Relaxed point defects in CdP2 (P43212)

Each is one defect in a periodic cell, named by the atoms that it adds and removes. Nearby atoms may have rearranged, and its site needn't be the most stable one. Unless it was free, the lattice is the bulk crystal's, which may come from another functional.

In in place of one P atom (Cd32InP63, charge -2), relaxed in r2SCAN:
96
Lattice="10.6356 0 0 0 10.6356 0 0 0 19.8375" pbc="T T T"
Cd 3.328 0.837 0.969
Cd 8.628 0.818 0.955
Cd 3.326 6.12 0.95
Cd 8.665 6.127 0.976
P 1.512 4.294 1.291
P 6.853 4.291 1.271
P 1.515 9.64 1.256
P 6.828 9.613 1.281
P 2.555 8.12 2.39
P 7.865 8.108 2.443
P 2.555 2.799 2.463
P 7.863 2.782 2.453
P 5.224 5.197 2.457
P 10.534 5.191 2.509
P 5.207 10.509 2.483
P 10.517 10.522 2.458
P 4.182 3.722 3.641
P 4.175 8.987 3.614
P 9.483 9.026 3.629
P 9.484 3.684 3.658
Cd 0.662 1.842 4.008
Cd 5.957 1.858 4.014
Cd 0.69 7.237 3.971
Cd 5.985 7.158 4
Cd 3.418 4.658 5.92
Cd 8.766 4.65 5.929
Cd 3.477 9.875 5.904
Cd 8.77 9.929 5.937
P 1.656 1.003 6.161
P 6.899 1.098 6.238
P 1.634 6.524 6.176
P 6.893 6.441 6.26
P 2.644 2.624 7.225
P 0.048 5.575 7.275
P 0.109 0.078 7.387
P 5.403 0.071 7.426
P 7.826 2.713 7.441
P 5.406 5.407 7.44
P 2.542 8.06 7.462
P 7.813 8.052 7.464
P 6.334 3.775 8.614
P 1.029 9.128 8.596
P 6.304 9.091 8.609
In 1.02 3.79 8.74
Cd 4.432 2.013 8.906
Cd 9.843 7.303 8.927
Cd 9.773 1.939 9.008
Cd 4.466 7.257 8.993
Cd 7.364 4.508 10.842
Cd 2.003 9.856 10.849
Cd 7.245 9.763 10.88
Cd 2.122 4.568 10.971
P 9.064 0.93 11.239
P 3.799 1.08 11.244
P 9.186 6.344 11.242
P 3.864 6.406 11.332
P 0.11 0.118 12.416
P 5.41 0.141 12.424
P 8.086 2.493 12.358
P 8.126 7.849 12.39
P 2.786 2.539 12.476
P 0.17 5.473 12.483
P 5.492 5.468 12.471
P 2.783 7.917 12.451
P 1.123 1.625 13.603
P 6.473 1.626 13.587
P 1.15 7.012 13.641
P 6.524 6.97 13.629
Cd 4.694 3.475 13.936
Cd 9.953 3.477 13.882
Cd 4.695 8.809 13.941
Cd 9.971 8.823 13.927
Cd 1.843 0.66 15.832
Cd 7.164 0.666 15.833
Cd 1.858 5.99 15.843
Cd 7.191 5.984 15.857
P 3.695 4.182 16.181
P 9.015 4.168 16.173
P 3.695 9.502 16.189
P 8.995 9.49 16.189
P 5.195 5.217 17.345
P 10.512 5.203 17.343
P 10.498 10.528 17.343
P 2.788 2.555 17.375
P 8.106 2.551 17.373
P 2.796 7.874 17.382
P 8.111 7.866 17.401
P 5.192 10.538 17.354
P 4.291 1.527 18.547
P 9.605 1.516 18.543
P 4.298 6.838 18.545
P 9.622 6.828 18.551
Cd 0.812 3.323 18.882
Cd 6.135 3.331 18.872
Cd 0.814 8.647 18.867
Cd 6.128 8.648 18.881

In in place of one P atom (Cd32InP63), relaxed in r2SCAN:
96
Lattice="10.6356 0 0 0 10.6356 0 0 0 19.8375" pbc="T T T"
Cd 3.345 0.813 0.964
Cd 8.662 0.822 0.955
Cd 3.345 6.134 0.957
Cd 8.661 6.148 0.952
P 1.528 4.301 1.292
P 6.856 4.307 1.302
P 1.529 9.616 1.294
P 6.854 9.615 1.292
P 2.561 2.79 2.45
P 7.887 2.793 2.457
P 5.223 5.194 2.494
P 10.539 5.2 2.483
P 2.564 8.107 2.454
P 7.886 8.11 2.46
P 5.227 10.507 2.487
P 10.541 10.515 2.492
P 4.189 3.683 3.647
P 4.191 9.005 3.648
P 9.511 3.698 3.651
P 9.506 9.014 3.66
Cd 5.998 1.848 3.982
Cd 0.682 1.859 3.99
Cd 0.675 7.172 3.982
Cd 5.996 7.171 3.988
Cd 3.463 4.615 5.902
Cd 8.777 4.656 5.893
Cd 3.473 9.962 5.898
Cd 8.774 9.961 5.916
P 1.635 1.132 6.239
P 6.922 1.127 6.24
P 1.62 6.418 6.22
P 6.939 6.457 6.24
P 0.134 0.098 7.402
P 5.42 0.106 7.422
P 7.83 2.77 7.4
P 0.115 5.408 7.406
P 5.435 5.408 7.39
P 2.532 8.046 7.393
P 7.828 8.079 7.448
P 2.525 2.75 7.453
P 1.003 3.776 8.604
P 6.345 3.801 8.596
P 1.038 9.091 8.567
P 6.301 9.092 8.6
Cd 9.768 1.968 8.913
Cd 4.48 7.266 8.932
Cd 9.82 7.308 8.925
Cd 4.501 1.995 8.98
Cd 2.222 9.648 10.737
Cd 7.293 4.551 10.845
Cd 7.197 9.859 10.848
Cd 1.976 4.461 10.861
P 8.886 1.097 11.115
P 3.769 1.021 11.239
P 3.813 6.301 11.207
P 9.107 6.393 11.189
In 0.179 0.064 12.302
P 5.38 0.148 12.443
P 2.737 2.56 12.443
P 8.007 2.621 12.364
P 0.079 5.43 12.358
P 5.438 5.438 12.406
P 2.804 7.799 12.391
P 8.077 7.896 12.372
P 1.197 6.841 13.549
P 6.431 1.673 13.575
P 6.457 6.958 13.568
P 1.182 1.85 13.798
Cd 4.643 3.494 13.924
Cd 9.902 3.516 13.902
Cd 4.649 8.792 13.941
Cd 9.977 8.491 14.059
Cd 7.169 0.713 15.812
Cd 7.161 6.015 15.83
Cd 1.919 0.738 15.904
Cd 1.881 5.967 15.861
P 3.718 4.176 16.211
P 8.997 4.216 16.175
P 3.702 9.523 16.193
P 9.033 9.548 16.164
P 10.508 5.233 17.335
P 5.224 10.546 17.347
P 10.542 10.556 17.343
P 8.118 2.575 17.363
P 5.219 5.231 17.354
P 2.803 7.884 17.376
P 8.127 7.907 17.351
P 2.841 2.582 17.46
P 9.617 1.535 18.532
P 4.312 6.854 18.545
P 9.618 6.865 18.528
P 4.359 1.532 18.58
Cd 0.81 3.352 18.878
Cd 6.175 3.353 18.886
Cd 0.828 8.662 18.875
Cd 6.151 8.663 18.872

In in place of one P atom (Cd32InP63, charge +2), relaxed in r2SCAN:
96
Lattice="10.6356 0 0 0 10.6356 0 0 0 19.8375" pbc="T T T"
Cd 3.344 0.817 0.978
Cd 8.66 0.822 0.967
Cd 3.351 6.134 0.973
Cd 8.67 6.147 0.957
P 1.534 4.308 1.298
P 6.862 4.313 1.305
P 1.532 9.62 1.299
P 6.858 9.615 1.299
P 2.568 2.796 2.455
P 7.891 2.797 2.457
P 5.23 5.198 2.496
P 10.545 5.204 2.488
P 2.568 8.108 2.457
P 7.893 8.106 2.461
P 5.229 10.503 2.491
P 10.543 10.517 2.492
P 4.194 3.688 3.65
P 9.517 3.694 3.648
P 4.194 8.999 3.652
P 9.513 9.009 3.655
Cd 0.685 1.86 3.975
Cd 5.998 1.854 3.966
Cd 0.682 7.175 3.981
Cd 6.001 7.171 3.978
Cd 3.465 4.642 5.889
Cd 8.772 4.686 5.856
Cd 3.456 9.965 5.877
Cd 8.756 9.967 5.882
P 1.637 1.146 6.233
P 6.913 1.13 6.238
P 1.619 6.453 6.244
P 6.929 6.464 6.244
P 0.116 0.12 7.374
P 5.406 0.103 7.411
P 2.535 2.762 7.44
P 7.805 2.789 7.373
P 0.113 5.419 7.4
P 5.433 5.415 7.409
P 2.499 8.088 7.43
P 7.817 8.089 7.438
P 1.02 3.799 8.594
P 6.332 3.789 8.604
P 0.965 9.119 8.583
P 6.276 9.088 8.583
Cd 9.799 2.042 8.798
Cd 4.496 1.985 8.945
Cd 4.458 7.273 8.911
Cd 9.773 7.284 8.909
Cd 2.347 9.652 10.625
Cd 1.981 4.507 10.831
Cd 7.304 4.573 10.821
P 8.747 1.077 10.906
Cd 7.114 9.727 10.863
P 3.825 1.04 11.25
P 3.799 6.341 11.211
P 9.123 6.365 11.21
In 0.014 0.233 12.319
P 8.092 2.519 12.329
P 2.758 2.562 12.382
P 0.109 5.438 12.373
P 5.428 5.449 12.397
P 2.798 7.844 12.403
P 8.078 7.857 12.389
P 5.391 0.119 12.487
P 6.467 1.663 13.56
P 1.181 6.898 13.56
P 6.451 6.935 13.59
P 1.318 1.795 13.817
Cd 4.662 3.511 13.936
Cd 10.046 3.489 13.95
Cd 4.652 8.757 13.998
Cd 9.914 8.493 14.124
Cd 7.162 5.985 15.846
Cd 7.141 0.733 15.86
Cd 1.883 5.988 15.874
Cd 1.933 0.678 15.99
P 3.709 4.169 16.202
P 9.001 4.189 16.162
P 3.715 9.497 16.222
P 8.999 9.561 16.194
P 10.516 5.213 17.325
P 8.124 2.575 17.374
P 5.22 5.211 17.351
P 2.811 7.871 17.403
P 8.12 7.886 17.351
P 5.228 10.535 17.374
P 10.532 10.542 17.36
P 2.839 2.578 17.462
P 9.622 1.531 18.542
P 9.622 6.845 18.513
P 4.357 1.529 18.587
P 4.321 6.827 18.553
Cd 0.814 3.347 18.9
Cd 6.169 3.349 18.907
Cd 0.826 8.642 18.901
Cd 6.15 8.64 18.899

In in place of one P atom (Cd64InP127, charge -1, atomic moments summing to 0.4 μB), relaxed in r2SCAN:
192
Lattice="10.6356 10.6356 0 -10.6356 10.6356 0 0 0 19.8375" pbc="T T T"
Cd 3.327 11.447 0.949
Cd 8.644 11.454 0.945
Cd -1.99 6.136 0.951
Cd 3.324 6.131 0.954
Cd -7.305 11.456 0.962
Cd -1.993 11.455 0.95
Cd -1.99 16.771 0.963
Cd 3.324 16.772 0.952
P -3.802 4.296 1.291
P 1.51 4.299 1.297
P -9.121 9.619 1.294
P -3.803 9.617 1.296
P 1.512 9.612 1.292
P 6.83 9.616 1.297
P -3.799 14.938 1.306
P 1.512 14.932 1.293
P 2.548 13.423 2.449
P -2.769 2.79 2.455
P 2.544 2.793 2.46
P -0.112 5.199 2.494
P -8.087 8.112 2.455
P -2.769 8.11 2.457
P 2.546 8.107 2.456
P 7.865 8.111 2.46
P -5.425 10.513 2.499
P -0.111 10.513 2.49
P 5.203 10.511 2.492
P -2.767 13.426 2.461
P -5.429 15.832 2.497
P -0.111 15.826 2.495
P 5.207 15.828 2.487
P -0.112 21.153 2.492
P 4.173 14.32 3.647
P -1.146 3.692 3.654
P -6.462 9.006 3.655
P -1.145 9.009 3.656
P 4.17 9.005 3.655
P -6.465 14.325 3.657
P -1.142 14.322 3.66
P -1.146 19.647 3.657
Cd 0.665 1.852 4.003
Cd -4.655 7.168 3.99
Cd 0.667 7.168 4
Cd 5.984 7.169 4.001
Cd -4.65 12.488 4
Cd 0.669 12.484 3.994
Cd 5.98 12.481 3.989
Cd 0.663 17.806 3.987
Cd 3.462 4.643 5.92
Cd -1.864 4.672 5.897
Cd -7.166 9.969 5.913
Cd -1.858 9.972 5.913
Cd 3.465 9.965 5.914
Cd 8.78 9.969 5.925
Cd -1.855 15.283 5.918
Cd 3.465 15.276 5.903
P -3.703 6.476 6.245
P 1.628 11.776 6.246
P 6.926 11.774 6.239
P 1.623 17.073 6.225
P 1.624 6.458 6.253
P -9.004 11.779 6.253
P -3.696 11.781 6.258
P -3.689 17.096 6.253
P -5.211 5.437 7.401
P 0.113 5.425 7.412
P -2.807 8.096 7.448
P 2.521 8.084 7.449
P -10.51 10.745 7.414
P 0.119 10.747 7.41
P 5.429 10.742 7.417
P -5.205 10.753 7.422
P 2.529 13.397 7.446
P 7.82 13.427 7.395
P -5.197 16.059 7.41
P 0.115 16.066 7.409
P 2.529 18.699 7.41
P 2.523 2.767 7.459
P 7.839 8.083 7.461
P -2.796 13.405 7.457
P 1.006 3.796 8.613
P -4.308 9.127 8.619
P 1.017 9.124 8.61
P 6.317 9.106 8.608
P -4.299 14.444 8.619
P 1.018 14.436 8.594
P 6.339 14.453 8.593
P 1.045 19.746 8.588
Cd -0.87 1.997 8.926
Cd -0.827 7.32 8.939
Cd -6.151 7.31 8.957
Cd 4.491 7.299 8.954
Cd -6.138 12.632 8.983
Cd -0.817 12.629 8.955
Cd 4.51 12.632 8.965
Cd -0.808 17.958 8.972
Cd -8.524 9.76 10.808
Cd 1.987 15.134 10.842
Cd -3.365 4.546 10.859
Cd 1.976 4.491 10.883
Cd -3.351 9.839 10.879
Cd 1.976 9.829 10.874
Cd 7.231 9.848 10.877
Cd -3.342 15.165 10.881
P 8.884 11.752 11.097
P -1.543 6.386 11.193
P 3.788 6.351 11.213
P -6.832 11.682 11.235
P -1.524 11.668 11.207
P 3.774 11.673 11.217
P -1.53 17.001 11.224
P 3.798 16.962 11.214
P -5.222 5.45 12.413
P 0.073 5.474 12.382
P 5.419 5.47 12.42
P -2.576 7.872 12.381
P 2.758 7.859 12.377
In -10.519 10.743 12.433
P -5.213 10.783 12.419
P 0.093 10.767 12.413
P 5.374 10.787 12.445
P -2.552 13.177 12.371
P 2.736 13.179 12.374
P -7.784 13.257 12.427
P 7.994 13.255 12.365
P 0.1 16.04 12.373
P -2.545 18.517 12.401
P 2.762 18.451 12.383
P -4.198 6.964 13.579
P 1.126 6.956 13.561
P 6.457 6.974 13.573
P -4.15 12.273 13.586
P 1.124 12.273 13.579
P 6.413 12.309 13.58
P 1.168 17.485 13.564
P 1.269 1.932 13.743
Cd -0.718 3.516 13.89
Cd -6.015 8.811 13.914
Cd -0.682 8.789 13.914
Cd 4.634 8.792 13.923
Cd -5.916 14.135 13.94
Cd -0.681 14.114 13.914
Cd 4.613 14.125 13.917
Cd -0.618 19.279 14.007
Cd -3.482 6 15.831
Cd 1.846 5.965 15.812
Cd -3.47 11.311 15.841
Cd 1.849 11.314 15.831
Cd 7.185 11.303 15.794
Cd -3.48 16.654 15.833
Cd -8.767 11.374 15.856
Cd 1.857 16.615 15.85
P -1.655 4.191 16.177
P 3.7 4.17 16.198
P -6.962 9.523 16.187
P -1.633 9.501 16.178
P 3.677 9.497 16.179
P 9.002 9.47 16.193
P -1.637 14.831 16.171
P 3.688 14.815 16.191
P -0.14 5.219 17.329
P 5.195 5.231 17.347
P -5.438 10.538 17.348
P -0.127 10.539 17.337
P 5.194 10.533 17.325
P 10.511 10.536 17.333
P -0.128 15.854 17.339
P 5.189 15.856 17.349
P -2.542 2.552 17.366
P -7.855 7.884 17.373
P -2.533 7.88 17.377
P 2.775 7.866 17.367
P -2.53 13.203 17.37
P 2.791 13.188 17.382
P -2.544 18.506 17.417
P -7.815 13.21 17.451
P -1.029 1.524 18.529
P -6.349 6.849 18.539
P -1.027 6.844 18.537
P 4.28 6.846 18.543
P 4.299 12.15 18.538
P -1.027 12.165 18.533
P -6.298 12.168 18.575
P -1.022 17.47 18.555
Cd 0.801 3.346 18.875
Cd -4.506 8.656 18.876
Cd 0.81 8.651 18.871
Cd 6.112 8.656 18.885
Cd -4.484 13.991 18.881
Cd 0.813 13.97 18.873
Cd 6.134 13.965 18.873
Cd 0.806 19.297 18.872

In in place of one P atom (Cd64InP127, charge +1, atomic moments summing to 0.5 μB), relaxed in r2SCAN:
192
Lattice="10.6356 10.6356 0 -10.6356 10.6356 0 0 0 19.8375" pbc="T T T"
Cd -1.989 6.137 0.96
Cd 3.33 6.133 0.962
Cd -1.994 11.45 0.96
Cd 3.316 11.442 0.956
Cd -7.297 11.454 0.98
Cd 8.645 11.452 0.966
Cd -1.994 16.771 0.963
Cd 3.324 16.763 0.966
P -3.803 4.299 1.303
P 1.514 4.303 1.309
P -9.114 9.619 1.307
P -3.801 9.61 1.311
P 1.506 9.607 1.303
P 6.834 9.613 1.297
P -3.799 14.933 1.313
P 1.513 14.928 1.3
P -2.769 2.79 2.463
P 2.545 2.792 2.466
P -0.112 5.197 2.503
P -8.085 8.106 2.464
P -2.766 8.103 2.47
P 2.543 8.102 2.464
P 7.864 8.106 2.463
P -5.424 10.502 2.513
P -0.116 10.509 2.501
P 5.2 10.503 2.488
P -2.768 13.421 2.468
P 2.546 13.418 2.459
P -5.431 15.825 2.503
P -0.115 15.822 2.495
P 5.205 15.824 2.501
P -0.11 21.146 2.502
P -1.145 3.688 3.66
P -6.459 8.992 3.666
P -1.148 9.005 3.67
P 4.17 8.999 3.658
P -6.464 14.318 3.664
P -1.143 14.316 3.664
P 4.172 14.311 3.657
P -1.144 19.635 3.659
Cd 0.665 1.852 3.997
Cd -4.65 7.159 3.996
Cd 0.662 7.167 4.002
Cd 5.978 7.161 3.998
Cd -4.651 12.482 4.003
Cd 0.664 12.478 3.997
Cd 5.979 12.473 3.981
Cd 0.664 17.795 3.988
Cd 3.453 4.642 5.913
Cd -1.866 4.674 5.893
Cd -7.163 9.967 5.908
Cd -1.87 9.96 5.921
Cd 3.444 9.957 5.906
Cd 8.76 9.956 5.906
Cd -1.871 15.261 5.915
Cd 3.457 15.259 5.91
P 6.919 11.763 6.244
P 1.617 17.07 6.245
P 1.611 6.45 6.258
P -3.709 6.465 6.262
P -9.003 11.777 6.254
P -3.71 11.77 6.266
P 1.61 11.767 6.258
P -3.702 17.078 6.253
P -5.211 5.416 7.418
P 0.104 5.42 7.421
P 2.505 8.078 7.45
P -10.518 10.742 7.4
P -5.212 10.738 7.435
P 0.105 10.735 7.422
P 5.414 10.733 7.413
P 7.81 13.416 7.4
P -5.208 16.043 7.414
P 0.108 16.045 7.411
P 2.514 18.701 7.43
P 2.519 2.763 7.464
P -2.814 8.083 7.466
P 7.821 8.074 7.451
P -2.807 13.388 7.466
P 2.514 13.387 7.456
P 1.005 3.794 8.62
P -4.315 9.115 8.634
P 1.006 9.113 8.619
P 6.284 9.081 8.591
P -4.308 14.432 8.626
P 1.004 14.422 8.61
P 6.328 14.426 8.611
P 0.993 19.732 8.582
Cd -0.853 2.012 8.87
Cd -6.142 7.296 8.945
Cd -0.831 7.309 8.947
Cd 4.457 7.272 8.941
Cd -0.851 17.918 8.939
Cd -6.145 12.626 8.97
Cd -0.832 12.61 8.962
Cd 4.488 12.612 8.962
Cd -8.359 9.649 10.691
Cd -3.349 4.569 10.842
Cd 1.984 15.115 10.848
Cd 1.968 4.498 10.879
Cd -3.34 9.82 10.877
Cd 1.962 9.82 10.876
Cd 7.141 9.777 10.861
Cd -3.352 15.135 10.878
P 8.81 11.71 11.024
P 3.782 6.34 11.219
P -1.53 6.371 11.216
P -6.842 11.665 11.245
P -1.534 11.657 11.219
P 3.768 11.665 11.223
P -1.535 16.98 11.207
P 3.803 16.957 11.213
In 0.124 0.141 12.322
P -5.216 5.44 12.421
P 0.088 5.456 12.396
P 5.415 5.455 12.418
P 2.747 7.848 12.379
P -2.568 7.86 12.393
P -5.214 10.756 12.428
P 0.086 10.756 12.419
P 5.362 10.767 12.449
P -7.859 13.198 12.428
P -2.567 13.165 12.378
P 2.734 13.17 12.385
P 8.037 13.203 12.36
P 0.089 16.047 12.387
P -2.558 18.497 12.374
P 2.796 18.452 12.41
P -4.184 6.946 13.587
P 1.127 6.945 13.58
P 6.448 6.959 13.581
P -4.179 12.266 13.587
P 1.117 12.264 13.582
P 6.42 12.296 13.561
P 1.18 17.494 13.561
P 1.258 1.845 13.816
Cd -0.669 3.523 13.929
Cd -0.679 8.789 13.933
Cd 4.612 8.773 13.94
Cd -5.953 14.125 13.945
Cd -0.694 14.088 13.926
Cd 4.605 14.119 13.923
Cd -5.97 8.797 13.965
Cd -0.702 19.116 14.099
Cd 1.848 5.98 15.842
Cd 1.834 11.309 15.84
Cd 7.134 11.36 15.837
Cd -3.485 16.622 15.838
Cd -3.485 6.004 15.854
Cd -3.469 11.313 15.85
Cd 1.86 16.617 15.882
Cd -8.719 11.347 15.953
P -1.662 4.188 16.184
P 3.693 4.171 16.205
P -6.936 9.509 16.214
P -1.638 9.5 16.183
P 3.668 9.496 16.185
P 8.999 9.547 16.188
P -1.636 14.824 16.173
P 3.685 14.81 16.189
P -0.137 5.212 17.332
P -0.132 10.534 17.346
P 5.184 10.535 17.334
P -0.134 15.855 17.344
P -2.539 2.562 17.389
P 5.201 5.221 17.351
P -7.847 7.879 17.393
P -2.533 7.877 17.384
P 2.78 7.87 17.386
P -5.415 10.532 17.372
P 10.526 10.546 17.358
P -2.527 13.201 17.375
P 2.781 13.188 17.381
P 5.189 15.849 17.351
P -2.528 18.524 17.363
P -7.804 13.215 17.473
P -1.028 1.529 18.547
P -1.027 6.835 18.538
P 4.297 6.845 18.544
P -1.029 12.16 18.541
P 4.288 12.154 18.541
P -1.032 17.484 18.535
P -6.345 6.834 18.551
P -6.286 12.16 18.589
Cd 0.801 3.352 18.896
Cd -4.497 8.638 18.902
Cd 0.803 8.65 18.886
Cd 6.121 8.662 18.881
Cd -4.473 13.985 18.894
Cd 0.809 13.965 18.886
Cd 6.119 13.967 18.896
Cd 0.813 19.282 18.9
